Relaxed structures from a DFT study of these cases:
- tetraisopropoxohafnium adsorbed on wurtzite CoO(0001) with 5.7 bridging OH per nm² (a model of cobalt's native oxide)
- the reaction O-H* + Hf(OiPr)4 → O-Hf(OiPr)3* + iPrOH (Hf(OiPr)4 = tetraisopropoxohafnium) on wurtzite CoO(0001) with 5.7 bridging OH per nm² (a model of cobalt's native oxide)
- the reaction Hf(OiPr)4 → Hf(OiPr)3* + OiPr* (Hf(OiPr)4 = tetraisopropoxohafnium) on wurtzite CoO(0001) with 5.7 bridging OH per nm² (a model of cobalt's native oxide)

They can include metastable forms and reference structures, such as a clean host or a free molecule. Learned potentials proposed many of the starting structures, and made any amorphous part.

A slab (C9Co48H36HfO59), relaxed in r2SCAN+rVV10 with the first 40 atoms held:
153
Lattice="12.7368 0 0 -6.3684 11.0304 0 0 0 32.5" pbc="T T F"
H 1.754 0.906 6.001
H 8.122 0.905 6.001
H 0.161 3.662 6
H 6.529 3.664 6.001
H -1.429 6.42 6.001
H 4.937 6.42 6.001
H -3.023 9.176 6.001
H 3.343 9.178 6.001
O 1.616 0.842 6.953
O 7.983 0.842 6.953
O 4.662 0.851 7.036
O 11.029 0.853 7.035
O 0.023 3.598 6.952
O 3.07 3.609 7.035
O 6.391 3.6 6.953
O 9.437 3.61 7.036
O -1.568 6.356 6.953
O 1.477 6.366 7.036
O 4.799 6.357 6.953
O 7.845 6.368 7.035
O -3.161 9.113 6.953
O -0.115 9.124 7.035
O 3.206 9.114 6.953
O 6.253 9.126 7.036
Co -0.131 1.685 7.573
Co 6.238 1.686 7.574
Co -1.722 4.443 7.574
Co 4.645 4.444 7.574
Co -3.314 7.199 7.574
Co 3.053 7.201 7.574
Co -4.906 9.958 7.574
Co 1.46 9.959 7.574
Co 3.228 1.888 7.74
Co 9.595 1.89 7.74
Co 1.635 4.645 7.739
Co 8.002 4.647 7.74
Co 0.044 7.403 7.741
Co 6.411 7.405 7.74
Co -1.55 10.16 7.74
Co 4.818 10.162 7.739
O 6.322 1.772 9.511
O -0.105 1.924 9.531
O 4.739 4.541 9.512
O -1.628 4.604 9.549
O 3.205 7.309 9.493
O -3.217 7.378 9.532
O 1.562 10.031 9.51
O -4.839 10.174 9.515
O 3.22 1.792 9.699
O 9.492 1.899 9.679
O 1.607 4.535 9.706
O 7.93 4.676 9.691
O 0.021 7.298 9.702
O 6.386 7.437 9.7
O -1.543 10.06 9.704
O 4.779 10.187 9.689
Co 7.917 0.847 10.129
Co 1.491 0.995 10.132
Co 6.343 3.621 10.116
Co 4.793 6.387 10.126
Co -3.254 9.233 10.145
Co 3.183 9.15 10.116
Co -1.651 6.436 10.225
Co 11.089 1.009 10.346
Co -0.063 3.721 10.329
Co 1.657 6.4 10.303
Co 4.802 0.869 10.383
Co 3.206 3.636 10.376
Co 9.522 3.749 10.351
Co 7.965 6.518 10.393
Co 0.044 9.135 10.39
Co 6.364 9.285 10.382
O 7.973 0.633 12.024
O 6.425 3.392 12.015
O 4.921 6.203 12.027
O 3.275 8.977 12.013
O 1.397 1.122 12.054
O -3.36 9.326 12.069
O 1.818 6.41 12.249
O -1.699 6.466 12.174
O 10.964 1.053 12.324
O -0.007 3.825 12.292
O 9.434 3.787 12.315
O 4.826 0.776 12.382
O 3.297 3.553 12.359
O 7.943 6.581 12.393
O 0.106 9.048 12.384
O 6.31 9.369 12.374
Co 6.502 1.644 12.83
Co -0.157 1.973 12.844
Co 4.978 4.439 12.803
Co 7.755 4.651 12.811
Co 0.059 7.131 12.845
Co 3.452 7.244 12.816
Co 6.242 7.451 12.85
Co -4.822 10.36 12.818
Co 3.123 1.676 12.863
Co 9.274 1.894 12.873
Co -3.164 7.549 12.859
Co -1.612 9.907 12.853
Co 1.782 9.933 12.853
Co 4.583 10.194 12.863
Co 1.732 4.615 13.021
Co -1.676 4.713 13.019
O 6.352 4.738 14.228
O 0.018 5.776 14.227
O 4.815 7.571 14.229
O -2.201 8.626 14.245
O 2.457 0.387 14.254
O 7.844 1.864 14.267
O 3.163 10.233 14.262
O 0.101 2.164 14.824
H 6.228 5.519 14.781
H -1.576 8.204 14.844
H 4.666 8.343 14.789
H -3.312 10.926 14.827
H 3.02 10.99 14.842
H 7.685 2.588 14.88
O -1.98 4.037 14.905
H 0.895 1.633 14.997
H 4.011 3.447 14.953
H 8.723 4.141 14.997
O 2.087 4.167 14.968
H -3.164 6.427 15.253
Hf 0.053 4.214 15.369
H 3.999 5.871 15.599
C 3.276 3.831 15.681
C 9.581 4.302 15.664
C -3.202 5.751 16.114
H 2.633 1.834 16.226
C 3.84 5.079 16.333
H 9.554 2.3 16.461
C 2.993 2.745 16.706
H 8.611 5.955 16.66
C 9.502 3.327 16.825
H 4.795 4.857 16.817
H -2.354 5.977 16.765
H 1.2 7.025 16.919
H 3.144 5.444 17.094
O 0.07 4.652 17.244
H 3.904 2.501 17.256
H 2.244 3.092 17.424
H 8.567 3.457 17.377
H -0.489 7.297 17.374
H 10.334 3.497 17.513
C 0.487 6.971 17.745
C 0.392 5.552 18.284
H 0.804 7.664 18.526
H 1.376 5.257 18.679
H -1.62 5.725 19.044
C -0.632 5.423 19.399
H -0.691 4.39 19.743
H -0.362 6.057 20.245

A slab (Co48H16O56), relaxed in r2SCAN+rVV10 with the first 40 atoms held:
120
Lattice="12.7368 0 0 -6.3684 11.0304 0 0 0 32.5" pbc="T T F"
H 1.754 0.906 6.001
H 8.122 0.905 6.001
H 0.161 3.662 6
H 6.529 3.664 6.001
H -1.429 6.42 6.001
H 4.937 6.42 6.001
H -3.023 9.176 6.001
H 3.343 9.178 6.001
O 1.616 0.842 6.953
O 7.983 0.842 6.953
O 4.662 0.851 7.036
O 11.029 0.853 7.035
O 0.023 3.598 6.952
O 3.07 3.609 7.035
O 6.391 3.6 6.953
O 9.437 3.61 7.036
O -1.568 6.356 6.953
O 1.477 6.366 7.036
O 4.799 6.357 6.953
O 7.845 6.368 7.035
O -3.161 9.113 6.953
O -0.115 9.124 7.035
O 3.206 9.114 6.953
O 6.253 9.126 7.036
Co -0.131 1.685 7.573
Co 6.238 1.686 7.574
Co -1.722 4.443 7.574
Co 4.645 4.444 7.574
Co -3.314 7.199 7.574
Co 3.053 7.201 7.574
Co -4.906 9.958 7.574
Co 1.46 9.959 7.574
Co 3.228 1.888 7.74
Co 9.595 1.89 7.74
Co 1.635 4.645 7.739
Co 8.002 4.647 7.74
Co 0.044 7.403 7.741
Co 6.411 7.405 7.74
Co -1.55 10.16 7.74
Co 4.818 10.162 7.739
O 6.334 1.767 9.519
O -0.079 1.909 9.518
O 4.754 4.524 9.519
O -1.645 4.621 9.53
O 3.191 7.298 9.5
O -3.243 7.395 9.521
O 1.557 10.067 9.518
O -4.864 10.197 9.525
O 3.213 1.78 9.722
O 9.495 1.923 9.677
O 1.649 4.553 9.696
O 7.938 4.672 9.692
O 0.014 7.317 9.7
O 6.365 7.419 9.701
O -1.554 10.073 9.7
O 4.762 10.137 9.677
Co 6.365 3.612 10.136
Co 4.778 6.373 10.139
Co 3.152 9.143 10.127
Co -3.272 9.249 10.131
Co 7.938 0.874 10.194
Co 1.488 0.994 10.22
Co -0.068 3.73 10.212
Co -1.67 6.453 10.203
Co 11.085 0.979 10.267
Co 1.637 6.429 10.317
Co 4.818 0.873 10.407
Co 3.235 3.618 10.368
Co 9.529 3.763 10.395
Co 7.956 6.512 10.392
Co 0.036 9.158 10.382
Co 6.356 9.266 10.384
O 6.449 3.419 12.039
O 4.842 6.168 12.044
O 3.211 8.92 12.024
O -3.367 9.341 12.049
O 8.064 0.703 12.091
O -1.751 6.468 12.125
O 11.007 0.907 12.21
O 1.357 1.17 12.163
O 0.017 3.842 12.165
O 9.497 3.844 12.339
O 1.704 6.378 12.304
O 4.891 0.79 12.406
O 3.34 3.504 12.429
O 7.903 6.579 12.384
O 0.102 9.068 12.374
O 6.315 9.318 12.379
Co 1.74 4.481 12.524
Co -0.273 2.004 12.805
Co 3.377 7.202 12.845
Co -3.202 7.552 12.832
Co 4.573 10.108 12.849
Co -4.835 10.348 12.835
Co 3.155 1.607 12.926
Co 6.577 1.69 12.882
Co 5.02 4.441 12.874
Co 7.816 4.651 12.85
Co -0.037 7.171 12.86
Co 6.193 7.408 12.863
Co -1.625 9.913 12.867
Co 1.771 9.974 12.851
Co 9.466 1.923 13.017
Co -1.588 4.729 13.084
O -1.552 2.828 14.115
O 2.551 0.274 14.237
O 4.754 7.506 14.241
O -2.227 8.595 14.223
O 7.925 2.029 14.298
O 6.398 4.747 14.263
O -0.517 5.944 14.324
O 3.164 10.209 14.263
H 6.271 5.506 14.843
H -1.635 8.106 14.806
H 4.612 8.258 14.827
H -3.237 10.792 14.81
H 7.761 2.781 14.877
H 0.158 5.596 14.915
H 3.051 10.953 14.864
H -1.495 2.741 15.07

A slab (C12Co48H44HfO60), relaxed in r2SCAN+rVV10 with the first 40 atoms held:
165
Lattice="12.7368 0 0 -6.3684 11.0304 0 0 0 32.5" pbc="T T F"
H 1.754 0.906 6.001
H 8.122 0.905 6.001
H 0.161 3.662 6
H 6.529 3.664 6.001
H -1.429 6.42 6.001
H 4.937 6.42 6.001
H -3.023 9.176 6.001
H 3.343 9.178 6.001
O 1.616 0.842 6.953
O 7.983 0.842 6.953
O 4.662 0.851 7.036
O 11.029 0.853 7.035
O 0.023 3.598 6.952
O 3.07 3.609 7.035
O 6.391 3.6 6.953
O 9.437 3.61 7.036
O -1.568 6.356 6.953
O 1.477 6.366 7.036
O 4.799 6.357 6.953
O 7.845 6.368 7.035
O -3.161 9.113 6.953
O -0.115 9.124 7.035
O 3.206 9.114 6.953
O 6.253 9.126 7.036
Co -0.131 1.685 7.573
Co 6.238 1.686 7.574
Co -1.722 4.443 7.574
Co 4.645 4.444 7.574
Co -3.314 7.199 7.574
Co 3.053 7.201 7.574
Co -4.906 9.958 7.574
Co 1.46 9.959 7.574
Co 3.228 1.888 7.74
Co 9.595 1.89 7.74
Co 1.635 4.645 7.739
Co 8.002 4.647 7.74
Co 0.044 7.403 7.741
Co 6.411 7.405 7.74
Co -1.55 10.16 7.74
Co 4.818 10.162 7.739
O -0.032 1.804 9.537
O 6.289 1.846 9.516
O -1.638 4.587 9.544
O 4.718 4.579 9.517
O 3.204 7.35 9.502
O -3.235 7.356 9.522
O 1.523 10.114 9.531
O -4.847 10.173 9.528
O 3.19 1.829 9.705
O 9.469 1.884 9.678
O 1.529 4.583 9.683
O 7.963 4.618 9.697
O -0.006 7.343 9.701
O 6.376 7.344 9.691
O -1.56 10.065 9.692
O 4.765 10.118 9.666
Co -3.262 9.21 10.108
Co 3.13 9.193 10.134
Co 7.858 0.928 10.207
Co -0.082 3.625 10.216
Co 6.316 3.682 10.19
Co -1.662 6.428 10.184
Co 4.759 6.395 10.223
Co 1.55 0.941 10.287
Co 4.786 0.888 10.338
Co 11.071 0.949 10.276
Co 3.159 3.697 10.32
Co 1.642 6.45 10.257
Co 6.353 9.199 10.323
Co 9.532 3.708 10.407
Co 7.963 6.453 10.401
Co 0.027 9.176 10.397
O 3.114 9.123 12.047
O -3.337 9.243 12.032
O 7.786 0.88 12.128
O 6.341 3.631 12.086
O 4.766 6.284 12.138
O -1.671 6.444 12.144
O 10.931 0.935 12.19
O -0.043 3.49 12.187
O 1.722 6.482 12.223
O 4.79 0.714 12.308
O 1.668 1.023 12.281
O 3.069 3.765 12.278
O 6.322 9.166 12.262
O 9.573 3.731 12.384
O 7.987 6.461 12.362
O 0.057 9.096 12.426
Co -0.101 1.659 12.784
Co 3.328 1.899 12.821
Co -1.522 4.613 12.784
Co 1.456 4.634 12.75
Co 0.019 7.196 12.802
Co 3.326 7.387 12.81
Co -3.19 7.466 12.824
Co 1.663 10.143 12.801
Co -4.864 10.167 12.775
Co -1.683 9.9 12.854
Co 9.345 1.832 12.993
Co 6.309 1.872 12.972
Co 4.841 4.549 13.01
Co 7.818 4.569 13.043
Co 4.651 10.042 12.975
Co 6.269 7.307 13.057
O -0.04 5.478 14.03
O 4.699 2.734 14.095
O 4.669 8.15 14.103
O 3.035 10.921 14.128
O 7.852 2.693 14.152
O 6.316 5.479 14.188
O -2.328 8.608 14.282
O 12.251 0.47 14.412
H 11.309 0.65 14.576
O -4.594 10.173 14.758
H -1.717 8.23 14.922
H -3.8 9.628 14.923
H 0.043 5.398 14.984
H 4.68 8.511 15.004
H 7.857 2.683 15.113
H 6.282 5.476 15.147
H 2.967 10.698 15.063
H 5.636 0.694 15.542
C 4.703 2.647 15.508
H 3.863 0.664 15.572
H -0.149 2.906 15.565
H 2.573 2.858 15.724
H 3.458 4.4 15.717
C 4.747 1.191 15.946
H 5.611 3.156 15.871
H -4.187 7.599 16.05
C 3.485 3.362 16.065
H 10.48 1.681 16.197
H 2.899 8.217 16.245
Hf -5.967 10.713 16.209
H 10.346 3.43 16.427
O 5.033 9.753 16.431
C -0.368 2.679 16.624
C 10.859 2.528 16.775
H 4.763 1.101 17.035
O 0.297 1.483 16.976
H 7.127 7.234 17.043
H -2.416 9.217 16.969
H 2.409 9.727 17.041
C 8.205 7.412 17.072
H 3.484 3.357 17.158
H -0.384 4.753 17.246
C 2.965 8.793 17.171
H 1.21 3.974 17.348
H 8.696 6.507 17.44
C 0.141 3.823 17.488
C 4.413 9.095 17.529
O -4.959 9.728 17.549
H 4.94 8.143 17.7
H 10.603 2.362 17.825
H 2.48 8.222 17.966
C -4.224 8.608 17.967
C -2.74 8.943 17.977
H -2.147 8.091 18.317
H -0.039 3.598 18.541
H -2.546 9.789 18.638
H 4.006 10.897 18.631
C 4.514 9.941 18.787
H -4.535 8.365 18.994
H 5.558 10.139 19.037
H 4.046 9.435 19.634

A slab (C12Co48H44HfO60), relaxed in r2SCAN+rVV10 with the first 40 atoms held:
165
Lattice="12.7368 0 0 -6.3684 11.0304 0 0 0 32.5" pbc="T T F"
H 1.754 0.906 6.001
H 8.122 0.905 6.001
H 0.161 3.662 6
H 6.529 3.664 6.001
H -1.429 6.42 6.001
H 4.937 6.42 6.001
H -3.023 9.176 6.001
H 3.343 9.177 6.001
O 1.616 0.841 6.953
O 7.983 0.842 6.953
O 4.662 0.851 7.036
O 11.029 0.853 7.035
O 0.023 3.599 6.952
O 3.07 3.609 7.035
O 6.391 3.6 6.953
O 9.437 3.61 7.036
O -1.568 6.356 6.953
O 1.477 6.366 7.036
O 4.799 6.357 6.953
O 7.845 6.368 7.035
O -3.161 9.113 6.953
O -0.115 9.124 7.035
O 3.206 9.114 6.953
O 6.253 9.125 7.036
Co -0.131 1.685 7.573
Co 6.237 1.686 7.574
Co -1.722 4.443 7.574
Co 4.645 4.444 7.574
Co -3.314 7.199 7.574
Co 3.053 7.201 7.574
Co -4.906 9.958 7.574
Co 1.461 9.959 7.574
Co 3.227 1.888 7.74
Co 9.595 1.89 7.74
Co 1.635 4.645 7.739
Co 8.002 4.647 7.74
Co 0.044 7.403 7.741
Co 6.411 7.405 7.739
Co -1.549 10.16 7.74
Co 4.818 10.162 7.739
O 6.381 1.745 9.53
O -0.06 1.927 9.495
O 4.762 4.547 9.513
O -1.689 4.638 9.516
O -3.297 7.398 9.511
O 3.154 7.357 9.533
O 1.553 10.096 9.544
O -4.883 10.182 9.502
O 3.247 1.807 9.692
O 9.522 1.906 9.708
O 1.661 4.565 9.701
O 7.939 4.659 9.698
O 0.041 7.289 9.691
O 6.337 7.417 9.696
O -1.583 10.049 9.679
O 4.73 10.161 9.702
Co 1.526 0.995 10.12
Co 6.352 3.605 10.128
Co -0.068 3.764 10.139
Co 4.737 6.395 10.142
Co -1.691 6.49 10.116
Co -3.299 9.245 10.127
Co 3.127 9.181 10.24
Co 7.965 0.875 10.289
Co 11.144 1.004 10.312
Co 0.016 9.144 10.331
Co 4.823 0.857 10.352
Co 3.245 3.638 10.389
Co 9.519 3.751 10.401
Co 1.645 6.404 10.379
Co 7.917 6.502 10.389
Co 6.337 9.268 10.365
O 1.456 1.08 12.029
O 6.438 3.382 12.029
O 4.798 6.185 12.048
O -1.802 6.599 12.028
O -3.417 9.32 12.034
O -0.141 3.888 12.053
O 8.183 0.761 12.24
O 3.154 9.092 12.194
O 4.841 0.715 12.325
O 11.209 1.082 12.274
O 0.005 9.033 12.301
O 6.31 9.311 12.347
O 3.31 3.529 12.38
O 9.473 3.834 12.4
O 1.722 6.337 12.377
O 7.848 6.533 12.384
Co 6.497 1.605 12.808
Co 0.028 2.103 12.82
Co 4.974 4.424 12.831
Co -1.644 4.844 12.837
Co -0.046 7.147 12.799
Co -3.295 7.546 12.831
Co 4.643 10.245 12.848
Co -4.849 10.338 12.84
Co 3.169 1.627 12.868
Co 1.609 4.438 12.86
Co 7.748 4.62 12.868
Co 3.371 7.271 12.86
Co 6.159 7.415 12.862
Co -1.693 9.866 12.875
Co 1.605 9.969 12.946
Co 9.603 1.949 12.961
O 2.503 0.347 14.235
O 0.998 3.136 14.223
O -0.655 5.909 14.22
O 4.761 7.552 14.249
O -2.385 8.597 14.242
O 6.325 4.66 14.275
O 7.105 1.781 14.632
H -1.506 3.594 14.732
O 3.941 10.479 14.66
H 1.586 2.653 14.815
H -0.036 5.442 14.794
H 0.119 8.373 14.824
H 4.639 8.357 14.773
O 9.815 2.14 14.949
H 6.902 2.674 14.945
H 6.206 5.411 14.868
H -1.833 8.108 14.86
O 1.204 10.095 14.887
H -3.309 10.889 14.852
H 9.005 4.66 15.178
H 2.423 7.667 15.19
H 4.639 10.755 15.267
C 10.569 3.208 15.525
C 0.707 8.93 15.567
Hf 8.62 0.659 15.764
C 9.65 4.32 15.994
C 1.837 8.035 16.037
H -0.641 1.881 16.272
H -2.507 5.175 16.347
H -1.022 9.984 16.305
H 5.163 1.49 16.413
C -1.277 2.691 16.637
H 1.434 7.169 16.569
H 2.512 8.581 16.701
C -0.217 9.357 16.69
H 6.742 3.351 16.834
H 9.012 3.958 16.804
H -0.631 3.491 17.004
O 7.696 1.575 17.247
H -0.655 8.483 17.179
O 3.313 10.897 17.223
C 5.312 1.875 17.424
H 0.333 9.926 17.443
H 10.856 2.32 17.468
C 6.691 2.509 17.547
H 4.528 2.605 17.641
H 5.218 1.046 18.131
H 12.025 0.209 18.362
C 9.886 0.01 18.608
H 5.108 9.59 18.689
H 9.73 1.066 18.88
C 6.932 3.063 18.944
C 4.949 10.642 18.938
H 7.926 3.511 19.01
H 2.588 9.157 19.112
H 6.191 3.822 19.203
H 1.499 10.561 19.183
C 2.511 10.212 19.39
H 6.877 2.254 19.676
H 5.162 10.782 20
H 2.69 10.298 20.464
